Relaxed structures from a DFT study of NEt3 adsorbed on diamond(100)-(2×1), with one H on each dimer atom

They can include metastable forms and reference structures, such as a clean host or a free molecule. Learned potentials proposed many of the starting structures, and made any amorphous part.

A slab (C134H47N), relaxed in r2SCAN+rVV10 with the first 64 atoms held:
182
Lattice="10.0616 0 0 0 10.0616 0 0 0 29" pbc="T T F"
H 0 0.053 5.001
H 2.515 0.054 5
H 5.031 0.055 5
H 7.546 0.054 5
H 0 2.539 5.028
H 2.516 2.54 5.028
H 5.031 2.541 5.029
H 7.546 2.54 5.028
H 0 5.085 5
H 2.516 5.085 5
H 5.031 5.085 5.001
H 7.546 5.085 5
H 0 7.57 5.028
H 2.517 7.57 5.029
H 5.031 7.57 5.028
H 7.545 7.57 5.029
C 0 0.473 6.012
C 2.515 0.473 6.011
C 5.031 0.474 6.012
C 7.546 0.473 6.011
C 0 2.096 6.029
C 2.515 2.097 6.029
C 5.031 2.097 6.03
C 7.546 2.097 6.029
C 0 5.504 6.012
C 2.515 5.504 6.012
C 5.031 5.504 6.012
C 7.546 5.504 6.012
C 0 7.127 6.03
C 2.516 7.127 6.03
C 5.031 7.127 6.029
C 7.546 7.127 6.03
C 1.258 0.11 6.818
C 3.773 0.11 6.818
C 6.288 0.11 6.818
C 8.804 0.11 6.818
C 1.258 2.446 6.843
C 3.773 2.446 6.844
C 6.289 2.446 6.844
C 8.804 2.446 6.843
C 1.258 5.141 6.818
C 3.773 5.141 6.819
C 6.288 5.141 6.819
C 8.804 5.141 6.818
C 1.258 7.477 6.843
C 3.774 7.477 6.843
C 6.288 7.477 6.843
C 8.804 7.477 6.843
C 1.258 3.808 7.638
C 3.773 3.808 7.638
C 6.289 3.808 7.638
C 8.804 3.808 7.638
C 1.258 8.839 7.638
C 3.773 8.839 7.638
C 6.288 8.839 7.638
C 8.804 8.839 7.638
C 1.258 1.258 7.823
C 3.773 1.258 7.823
C 6.288 1.258 7.823
C 8.804 1.258 7.823
C 1.258 6.289 7.823
C 3.773 6.289 7.824
C 6.288 6.289 7.824
C 8.804 6.289 7.823
C 0 3.809 8.563
C 2.515 3.809 8.563
C 5.031 3.809 8.563
C 7.547 3.809 8.563
C 0 8.839 8.563
C 2.515 8.839 8.563
C 5.031 8.839 8.563
C 7.546 8.839 8.563
C 0 1.261 8.675
C 2.515 1.261 8.675
C 5.031 1.261 8.675
C 7.546 1.261 8.675
C 0 6.292 8.675
C 2.515 6.292 8.675
C 5.031 6.292 8.675
C 7.546 6.292 8.675
C 0 2.556 9.457
C 2.515 2.556 9.457
C 5.031 2.556 9.456
C 7.546 2.556 9.456
C 0 7.587 9.457
C 2.515 7.587 9.457
C 5.031 7.587 9.457
C 7.546 7.587 9.457
C 0 0.008 9.569
C 2.515 0.008 9.569
C 5.031 0.008 9.568
C 7.546 0.008 9.568
C 0 5.039 9.569
C 2.515 5.039 9.569
C 5.031 5.039 9.569
C 7.546 5.039 9.569
C 1.257 2.558 10.308
C 3.773 2.558 10.308
C 6.289 2.558 10.307
C 8.804 2.558 10.308
C 1.258 7.589 10.309
C 3.773 7.589 10.308
C 6.289 7.589 10.308
C 8.804 7.589 10.309
C 1.258 0.009 10.494
C 3.773 0.009 10.494
C 6.289 0.009 10.493
C 8.804 0.009 10.494
C 1.258 5.04 10.495
C 3.773 5.04 10.495
C 6.289 5.04 10.495
C 8.804 5.04 10.495
C 1.258 1.371 11.288
C 3.773 1.371 11.288
C 6.289 1.372 11.287
C 8.804 1.371 11.289
C 1.258 3.707 11.313
C 3.773 3.707 11.313
C 6.289 3.707 11.313
C 8.804 3.707 11.314
C 1.258 6.402 11.29
C 3.773 6.402 11.29
C 6.289 6.402 11.289
C 8.804 6.402 11.29
C 1.258 8.738 11.313
C 3.773 8.738 11.313
C 6.289 8.738 11.312
C 8.804 8.738 11.314
C 0 1.721 12.102
C 2.515 1.722 12.101
C 5.032 1.722 12.101
C 7.546 1.721 12.102
C 0 3.344 12.12
C 2.515 3.344 12.12
C 5.031 3.344 12.118
C 7.546 3.343 12.12
C 0 6.753 12.103
C 2.515 6.752 12.103
C 5.031 6.753 12.103
C 7.546 6.753 12.103
C 0 8.376 12.12
C 2.515 8.375 12.12
C 5.032 8.375 12.117
C 7.546 8.376 12.12
H 0 1.279 13.104
H 2.512 1.28 13.102
H 5.035 1.279 13.1
H 7.544 1.278 13.104
H 0 3.763 13.132
H 2.516 3.763 13.132
H 5.03 3.766 13.129
H 7.545 3.762 13.132
H 0 6.312 13.106
H 2.516 6.311 13.106
H 5.031 6.314 13.106
H 7.545 6.312 13.106
H 0.001 8.796 13.132
H 2.512 8.796 13.131
H 5.034 8.796 13.127
H 7.545 8.796 13.131
H 3.807 10.059 14.561
H 6.221 0.016 14.91
H 5.757 2.461 15.111
H 3.915 7.813 15.133
H 3.82 1.588 15.304
H 5.672 7.78 15.29
H 1.567 0.758 15.395
C 3.699 0.525 15.527
H 7.413 2.109 15.571
C 6.077 0.456 15.916
C 6.37 1.947 15.853
C 4.736 7.736 15.851
C 2.296 0.298 16.065
H 2.047 9.3 16.139
H 4.674 6.75 16.318
N 4.756 0.148 16.458
H 6.813 10.04 16.571
H 6.196 2.41 16.826
C 4.661 8.827 16.922
H 2.184 0.747 17.054
H 3.728 8.722 17.48
H 5.467 8.679 17.646

A slab (C134H47N), relaxed in r2SCAN+rVV10 with the first 64 atoms held:
182
Lattice="10.0616 0 0 0 10.0616 0 0 0 29" pbc="T T F"
H 0 0.053 5.001
H 2.515 0.054 5
H 5.031 0.055 5
H 7.546 0.054 5
H 0 2.539 5.028
H 2.516 2.54 5.028
H 5.031 2.541 5.029
H 7.546 2.54 5.028
H 0 5.085 5
H 2.516 5.085 5
H 5.031 5.085 5.001
H 7.546 5.085 5
H 0 7.57 5.028
H 2.517 7.57 5.029
H 5.031 7.57 5.028
H 7.545 7.57 5.029
C 0 0.473 6.012
C 2.515 0.473 6.011
C 5.031 0.474 6.012
C 7.546 0.473 6.011
C 0 2.096 6.029
C 2.515 2.097 6.029
C 5.031 2.097 6.03
C 7.546 2.097 6.029
C 0 5.504 6.012
C 2.515 5.504 6.012
C 5.031 5.504 6.012
C 7.546 5.504 6.012
C 0 7.127 6.03
C 2.516 7.127 6.03
C 5.031 7.127 6.029
C 7.546 7.127 6.03
C 1.258 0.11 6.818
C 3.773 0.11 6.818
C 6.288 0.11 6.818
C 8.804 0.11 6.818
C 1.258 2.446 6.843
C 3.773 2.446 6.844
C 6.289 2.446 6.844
C 8.804 2.446 6.843
C 1.258 5.141 6.818
C 3.773 5.141 6.819
C 6.288 5.141 6.819
C 8.804 5.141 6.818
C 1.258 7.477 6.843
C 3.774 7.477 6.843
C 6.288 7.477 6.843
C 8.804 7.477 6.843
C 1.258 3.808 7.638
C 3.773 3.808 7.638
C 6.289 3.808 7.638
C 8.804 3.808 7.638
C 1.258 8.839 7.638
C 3.773 8.839 7.638
C 6.288 8.839 7.638
C 8.804 8.839 7.638
C 1.258 1.258 7.823
C 3.773 1.258 7.823
C 6.288 1.258 7.823
C 8.804 1.258 7.823
C 1.258 6.289 7.823
C 3.773 6.289 7.824
C 6.288 6.289 7.824
C 8.804 6.289 7.823
C 0 3.808 8.563
C 2.515 3.809 8.563
C 5.031 3.808 8.563
C 7.546 3.809 8.563
C 0 8.839 8.563
C 2.515 8.839 8.563
C 5.031 8.839 8.563
C 7.546 8.839 8.563
C 0 1.261 8.675
C 2.515 1.261 8.675
C 5.031 1.261 8.675
C 7.546 1.261 8.675
C 0 6.292 8.675
C 2.515 6.292 8.675
C 5.031 6.292 8.675
C 7.546 6.292 8.675
C 0 2.556 9.457
C 2.515 2.556 9.457
C 5.031 2.556 9.457
C 7.546 2.555 9.457
C 0 7.586 9.456
C 2.515 7.587 9.456
C 5.031 7.587 9.456
C 7.547 7.587 9.456
C 0 0.009 9.569
C 2.515 0.009 9.569
C 5.031 0.009 9.568
C 7.546 0.009 9.568
C 0 5.039 9.569
C 2.515 5.039 9.569
C 5.031 5.039 9.569
C 7.546 5.039 9.569
C 1.258 2.558 10.309
C 3.773 2.558 10.309
C 6.288 2.558 10.308
C 8.804 2.558 10.309
C 1.257 7.589 10.308
C 3.773 7.589 10.307
C 6.289 7.589 10.306
C 8.804 7.589 10.308
C 1.258 0.009 10.494
C 3.773 0.009 10.494
C 6.289 0.009 10.493
C 8.804 0.009 10.494
C 1.258 5.04 10.494
C 3.773 5.04 10.494
C 6.289 5.04 10.494
C 8.804 5.04 10.494
C 1.258 1.371 11.29
C 3.773 1.371 11.289
C 6.288 1.371 11.289
C 8.804 1.371 11.29
C 1.258 3.707 11.314
C 3.773 3.707 11.314
C 6.288 3.707 11.313
C 8.804 3.707 11.314
C 1.258 6.402 11.289
C 3.773 6.402 11.288
C 6.289 6.402 11.287
C 8.804 6.402 11.289
C 1.258 8.738 11.312
C 3.773 8.738 11.312
C 6.289 8.738 11.311
C 8.804 8.738 11.313
C 0 1.721 12.103
C 2.516 1.721 12.103
C 5.031 1.721 12.103
C 7.546 1.721 12.103
C 0 3.344 12.12
C 2.516 3.344 12.12
C 5.031 3.344 12.12
C 7.546 3.344 12.12
C 0 6.753 12.103
C 2.515 6.753 12.102
C 5.032 6.753 12.1
C 7.546 6.753 12.102
C 0 8.375 12.119
C 2.515 8.376 12.119
C 5.032 8.376 12.117
C 7.546 8.375 12.119
H 0 1.28 13.106
H 2.516 1.28 13.106
H 5.031 1.28 13.105
H 7.545 1.28 13.106
H 0 3.764 13.132
H 2.516 3.763 13.132
H 5.031 3.763 13.132
H 7.545 3.763 13.132
H 0.001 6.312 13.106
H 2.512 6.311 13.105
H 5.035 6.308 13.099
H 7.545 6.311 13.105
H 0 8.796 13.131
H 2.513 8.798 13.129
H 5.035 8.798 13.126
H 7.544 8.796 13.13
H 3.836 7.459 14.65
H 6.268 7.492 14.95
H 4.002 5.198 15.101
H 5.765 5.198 15.201
H 5.739 9.912 15.2
H 3.821 9.007 15.476
C 3.737 7.93 15.642
H 1.597 8.089 15.559
H 7.408 9.605 15.652
C 4.848 5.101 15.787
C 6.371 9.404 15.931
C 6.128 7.902 15.966
H 4.824 4.089 16.197
H 2.146 6.563 16.24
C 2.355 7.634 16.2
N 4.829 7.538 16.528
H 6.891 7.438 16.598
C 4.784 6.13 16.919
H 6.184 9.845 16.911
H 2.247 8.043 17.206
H 3.873 5.97 17.501
H 5.618 5.965 17.606

A slab (C134H47N), relaxed in r2SCAN+rVV10 with the first 64 atoms held:
182
Lattice="10.0616 0 0 0 10.0616 0 0 0 29" pbc="T T F"
H 0 0.053 5.001
H 2.515 0.054 5
H 5.031 0.055 5
H 7.546 0.054 5
H 0 2.539 5.028
H 2.516 2.54 5.028
H 5.031 2.541 5.029
H 7.546 2.54 5.028
H 0 5.085 5
H 2.516 5.085 5
H 5.031 5.085 5.001
H 7.546 5.085 5
H 0 7.57 5.028
H 2.517 7.57 5.029
H 5.031 7.57 5.028
H 7.545 7.57 5.029
C 0 0.473 6.012
C 2.515 0.473 6.011
C 5.031 0.474 6.012
C 7.546 0.473 6.011
C 0 2.096 6.029
C 2.515 2.097 6.029
C 5.031 2.097 6.03
C 7.546 2.097 6.029
C 0 5.504 6.012
C 2.515 5.504 6.012
C 5.031 5.504 6.012
C 7.546 5.504 6.012
C 0 7.127 6.03
C 2.516 7.127 6.03
C 5.031 7.127 6.029
C 7.546 7.127 6.03
C 1.258 0.11 6.818
C 3.773 0.11 6.818
C 6.288 0.11 6.818
C 8.804 0.11 6.818
C 1.258 2.446 6.843
C 3.773 2.446 6.844
C 6.289 2.446 6.844
C 8.804 2.446 6.843
C 1.258 5.141 6.818
C 3.773 5.141 6.819
C 6.288 5.141 6.819
C 8.804 5.141 6.818
C 1.258 7.477 6.843
C 3.774 7.477 6.843
C 6.288 7.477 6.843
C 8.804 7.477 6.843
C 1.258 3.808 7.638
C 3.773 3.808 7.638
C 6.289 3.808 7.638
C 8.804 3.808 7.638
C 1.258 8.839 7.638
C 3.773 8.839 7.638
C 6.288 8.839 7.638
C 8.804 8.839 7.638
C 1.258 1.258 7.823
C 3.773 1.258 7.823
C 6.288 1.258 7.823
C 8.804 1.258 7.823
C 1.258 6.289 7.823
C 3.773 6.289 7.824
C 6.288 6.289 7.824
C 8.804 6.289 7.823
C 0 3.809 8.563
C 2.515 3.809 8.564
C 5.031 3.809 8.564
C 7.546 3.809 8.564
C 0 8.839 8.563
C 2.515 8.839 8.563
C 5.03 8.839 8.563
C 7.546 8.839 8.563
C 0 1.261 8.675
C 2.515 1.261 8.675
C 5.03 1.261 8.675
C 7.546 1.261 8.675
C 0 6.292 8.675
C 2.515 6.292 8.675
C 5.031 6.292 8.675
C 7.546 6.292 8.675
C 0 2.556 9.457
C 2.515 2.556 9.457
C 5.031 2.556 9.457
C 7.546 2.556 9.457
C 0 7.586 9.457
C 2.515 7.586 9.456
C 5.031 7.586 9.457
C 7.546 7.586 9.457
C 0 0.008 9.568
C 2.515 0.008 9.568
C 5.031 0.008 9.568
C 7.546 0.008 9.568
C 0 5.039 9.569
C 2.515 5.039 9.569
C 5.031 5.039 9.57
C 7.546 5.039 9.57
C 1.258 2.558 10.308
C 3.773 2.558 10.308
C 6.288 2.558 10.308
C 8.804 2.558 10.308
C 1.258 7.589 10.308
C 3.772 7.589 10.307
C 6.289 7.589 10.308
C 8.804 7.589 10.308
C 1.258 0.009 10.493
C 3.773 0.009 10.493
C 6.288 0.009 10.493
C 8.804 0.009 10.493
C 1.257 5.04 10.495
C 3.773 5.04 10.495
C 6.289 5.04 10.496
C 8.804 5.04 10.496
C 1.258 1.37 11.288
C 3.773 1.37 11.289
C 6.289 1.37 11.288
C 8.803 1.37 11.288
C 1.258 3.706 11.314
C 3.773 3.706 11.314
C 6.289 3.706 11.314
C 8.803 3.705 11.315
C 1.257 6.402 11.29
C 3.773 6.402 11.29
C 6.289 6.403 11.29
C 8.803 6.403 11.291
C 1.258 8.739 11.312
C 3.773 8.738 11.311
C 6.288 8.739 11.311
C 8.803 8.739 11.311
C 0 1.718 12.101
C 2.515 1.72 12.102
C 5.031 1.72 12.101
C 7.545 1.717 12.104
C 0 3.342 12.12
C 2.515 3.343 12.12
C 5.031 3.343 12.12
C 7.546 3.341 12.121
C 0 6.755 12.104
C 2.515 6.753 12.103
C 5.03 6.754 12.102
C 7.546 6.756 12.105
C 0 8.378 12.118
C 2.515 8.376 12.118
C 5.03 8.376 12.116
C 7.546 8.38 12.12
H 0.001 1.269 13.099
H 2.515 1.278 13.104
H 5.032 1.278 13.103
H 7.545 1.263 13.101
H 0.001 3.762 13.132
H 2.515 3.762 13.132
H 5.031 3.762 13.132
H 7.545 3.761 13.133
H 0 6.314 13.107
H 2.515 6.312 13.106
H 5.031 6.314 13.106
H 7.546 6.314 13.108
H -0.001 8.804 13.127
H 2.516 8.797 13.13
H 5.027 8.797 13.124
H 7.55 8.814 13.124
H 8.904 2.218 14.759
H 8.833 7.932 14.911
H 5.504 10.003 14.978
H 6.337 8.472 15.111
H 6.463 1.88 15.382
N 7.462 0.09 15.605
C 6.189 9.432 15.613
C 8.518 2.348 15.771
H 8.258 3.4 15.903
C 7.284 1.487 15.992
C 8.721 8.036 15.992
H 9.443 10.036 16.183
H 7.893 7.4 16.31
C 8.514 9.493 16.374
H 9.316 2.119 16.477
H 9.628 7.657 16.466
H 4.593 8.652 16.836
H 6.969 1.583 17.047
C 5.533 9.192 16.974
H 5.305 0.065 17.489
H 8.331 9.569 17.463
H 6.165 8.591 17.629

A slab (C134H47N), relaxed in r2SCAN+rVV10 with the first 64 atoms held:
182
Lattice="10.0616 0 0 0 10.0616 0 0 0 29" pbc="T T F"
H 0 0.053 5.001
H 2.515 0.054 5
H 5.031 0.055 5
H 7.546 0.054 5
H 0 2.539 5.028
H 2.516 2.54 5.028
H 5.031 2.541 5.029
H 7.546 2.54 5.028
H 0 5.085 5
H 2.516 5.085 5
H 5.031 5.085 5.001
H 7.546 5.085 5
H 0 7.57 5.028
H 2.517 7.57 5.029
H 5.031 7.57 5.028
H 7.545 7.57 5.029
C 0 0.473 6.012
C 2.515 0.473 6.011
C 5.031 0.474 6.012
C 7.546 0.473 6.011
C 0 2.096 6.029
C 2.515 2.097 6.029
C 5.031 2.097 6.03
C 7.546 2.097 6.029
C 0 5.504 6.012
C 2.515 5.504 6.012
C 5.031 5.504 6.012
C 7.546 5.504 6.012
C 0 7.127 6.03
C 2.516 7.127 6.03
C 5.031 7.127 6.029
C 7.546 7.127 6.03
C 1.258 0.11 6.818
C 3.773 0.11 6.818
C 6.288 0.11 6.818
C 8.804 0.11 6.818
C 1.258 2.446 6.843
C 3.773 2.446 6.844
C 6.289 2.446 6.844
C 8.804 2.446 6.843
C 1.258 5.141 6.818
C 3.773 5.141 6.819
C 6.288 5.141 6.819
C 8.804 5.141 6.818
C 1.258 7.477 6.843
C 3.774 7.477 6.843
C 6.288 7.477 6.843
C 8.804 7.477 6.843
C 1.258 3.808 7.638
C 3.773 3.808 7.638
C 6.289 3.808 7.638
C 8.804 3.808 7.638
C 1.258 8.839 7.638
C 3.773 8.839 7.638
C 6.288 8.839 7.638
C 8.804 8.839 7.638
C 1.258 1.258 7.823
C 3.773 1.258 7.823
C 6.288 1.258 7.823
C 8.804 1.258 7.823
C 1.258 6.289 7.823
C 3.773 6.289 7.824
C 6.288 6.289 7.824
C 8.804 6.289 7.823
C 0 3.808 8.563
C 2.516 3.809 8.563
C 5.031 3.808 8.563
C 7.546 3.809 8.563
C 0 8.839 8.563
C 2.515 8.839 8.563
C 5.031 8.839 8.563
C 7.546 8.839 8.563
C 0 1.261 8.675
C 2.515 1.261 8.675
C 5.031 1.261 8.675
C 7.546 1.261 8.675
C 0 6.292 8.674
C 2.515 6.292 8.675
C 5.031 6.292 8.675
C 7.546 6.292 8.675
C 0 2.556 9.456
C 2.516 2.556 9.456
C 5.031 2.556 9.457
C 7.546 2.555 9.457
C 0 7.587 9.456
C 2.515 7.587 9.456
C 5.031 7.587 9.457
C 7.546 7.587 9.457
C 0 0.008 9.569
C 2.515 0.008 9.568
C 5.031 0.008 9.569
C 7.546 0.008 9.569
C 0 5.039 9.568
C 2.515 5.039 9.568
C 5.031 5.039 9.569
C 7.546 5.039 9.569
C 1.258 2.558 10.307
C 3.773 2.558 10.308
C 6.288 2.558 10.308
C 8.804 2.558 10.308
C 1.258 7.589 10.307
C 3.773 7.59 10.308
C 6.288 7.589 10.309
C 8.804 7.59 10.308
C 1.258 0.008 10.493
C 3.773 0.009 10.494
C 6.288 0.009 10.494
C 8.804 0.009 10.495
C 1.258 5.04 10.493
C 3.773 5.04 10.494
C 6.288 5.04 10.494
C 8.804 5.04 10.494
C 1.258 1.371 11.287
C 3.773 1.371 11.289
C 6.288 1.371 11.289
C 8.804 1.371 11.29
C 1.258 3.707 11.312
C 3.773 3.707 11.313
C 6.288 3.707 11.313
C 8.804 3.707 11.313
C 1.258 6.401 11.287
C 3.773 6.402 11.288
C 6.288 6.402 11.29
C 8.804 6.402 11.288
C 1.257 8.736 11.311
C 3.772 8.738 11.313
C 6.288 8.738 11.314
C 8.805 8.738 11.314
C 0.002 1.721 12.101
C 2.514 1.721 12.101
C 5.03 1.721 12.103
C 7.546 1.722 12.102
C 0 3.344 12.119
C 2.515 3.344 12.119
C 5.031 3.344 12.12
C 7.546 3.344 12.119
C 0 6.752 12.1
C 2.516 6.752 12.1
C 5.03 6.752 12.102
C 7.547 6.752 12.102
C 0.001 8.375 12.121
C 2.514 8.375 12.119
C 5.03 8.375 12.12
C 7.547 8.375 12.12
H 0.011 1.279 13.102
H 2.508 1.278 13.103
H 5.031 1.28 13.105
H 7.543 1.281 13.105
H 0.001 3.763 13.131
H 2.515 3.764 13.131
H 5.03 3.764 13.131
H 7.547 3.764 13.131
H 2.518 6.306 13.099
H 5.029 6.31 13.105
H 7.548 6.31 13.105
H 10.058 6.306 13.1
H 0.016 8.791 13.133
H 2.503 8.796 13.129
H 5.029 8.795 13.132
H 7.547 8.794 13.132
H 9.004 0.214 14.693
H 3.246 0.211 15.017
H 1.189 6.938 14.97
H 2.72 7.75 15.174
H 9.317 7.866 15.405
C 1.746 7.595 15.644
N 1.037 8.874 15.657
C 8.84 9.93 15.715
H 7.782 9.681 15.825
C 9.691 8.703 16.004
C 3.144 0.062 16.095
H 1.142 0.77 16.31
H 9.052 0.695 16.395
H 3.782 9.286 16.383
C 1.687 9.899 16.467
H 3.522 0.952 16.599
H 2.465 5.951 16.841
C 1.939 6.896 16.99
H 9.559 8.418 17.064
H 0.987 6.672 17.474
H 1.611 9.673 17.549
H 2.534 7.499 17.679
